Relaxed structures: I41/amd ZrSiO4(110) on P42/mnm SnO2(101)

2 cells of ZrSiO4(110) on 2 of SnO2(101), with [001] along [10-1]; the film is strained by +1.7% and −4.3% in the plane and +1.2% along its normal. The learned potential PET-MAD placed the film on the substrate, for up to three pairs of terminations. DFT then relaxed up to 6 Å on each side of the interface, with the rest of the substrate held and the rest of the film rigid, and the same atoms of each slab alone.

The strained slab of I41/amd ZrSiO4(110) alone (64 O, 16 Si and 16 Zr atoms), relaxed in r2SCAN+rVV10:
96
Lattice="0 5.7317 0 -9.5039 0 0 0 0 32" pbc="T T F"
O -5.439 0.333 6.769
O -4.15 2.864 6.77
O -0.687 3.199 6.769
O -8.902 5.73 6.771
Si -4.796 1.599 7.566
Si -0.044 4.465 7.566
Zr -0.044 1.599 7.841
Zr -4.796 4.464 7.841
O -3.811 0.659 8.516
O -5.783 2.538 8.514
O -8.563 3.526 8.517
O -1.031 5.404 8.514
O -8.071 1.195 9.26
O -1.522 2.002 9.258
O -3.319 4.061 9.26
O -6.274 4.868 9.258
Si -7.172 0.166 10.116
Zr -2.42 0.166 10.076
Zr -7.172 3.031 10.076
Si -2.42 3.031 10.116
O -6.301 1.199 10.975
O -3.29 1.998 10.977
O -1.549 4.065 10.975
O -8.042 4.864 10.977
O -0.911 0.569 11.572
O -8.679 2.629 11.573
O -5.663 3.434 11.572
O -3.927 5.495 11.573
Zr -4.796 1.598 12.454
Si -0.044 1.599 12.452
Si -4.796 4.464 12.452
Zr -0.044 4.464 12.454
O -8.686 0.567 13.335
O -0.909 2.63 13.333
O -3.934 3.433 13.335
O -5.661 5.496 13.333
O -3.285 1.198 13.939
O -6.311 2 13.937
O -8.037 4.064 13.939
O -1.559 4.866 13.937
Zr -7.171 0.167 14.817
Si -2.421 0.166 14.82
Si -7.173 3.032 14.82
Zr -2.419 3.033 14.817
O -1.553 1.198 15.697
O -8.04 1.999 15.699
O -6.305 4.064 15.697
O -3.288 4.865 15.699
O -5.662 0.566 16.302
O -3.927 2.632 16.305
O -0.91 3.432 16.302
O -8.679 5.498 16.305
Si -4.796 1.599 17.182
Zr -0.044 1.598 17.183
Zr -4.796 4.464 17.183
Si -0.044 4.464 17.182
O -3.934 0.567 18.065
O -5.661 2.63 18.062
O -8.686 3.433 18.065
O -0.909 5.496 18.062
O -8.037 1.198 18.668
O -1.559 2 18.666
O -3.285 4.064 18.668
O -6.311 4.866 18.666
Si -7.173 0.166 19.549
Zr -2.419 0.167 19.546
Zr -7.171 3.033 19.546
Si -2.421 3.032 19.549
O -6.305 1.196 20.429
O -3.288 2.002 20.431
O -1.553 4.062 20.429
O -8.04 4.868 20.431
O -0.912 0.564 21.023
O -8.678 2.633 21.025
O -5.664 3.43 21.023
O -3.926 5.499 21.025
Zr -4.797 1.598 21.928
Si -0.044 1.599 21.885
Si -4.796 4.464 21.885
Zr -0.045 4.464 21.928
O -8.647 0.574 22.745
O -0.947 2.623 22.744
O -3.895 3.44 22.745
O -5.699 5.488 22.744
O -3.411 1.101 23.486
O -6.187 2.097 23.481
O -8.163 3.967 23.486
O -1.435 4.963 23.481
Zr -7.173 0.165 24.151
Zr -2.421 3.03 24.151
Si -2.42 0.166 24.439
Si -7.172 3.031 24.439
O -1.789 1.434 25.241
O -7.799 1.763 25.244
O -6.541 4.3 25.241
O -3.047 4.628 25.244
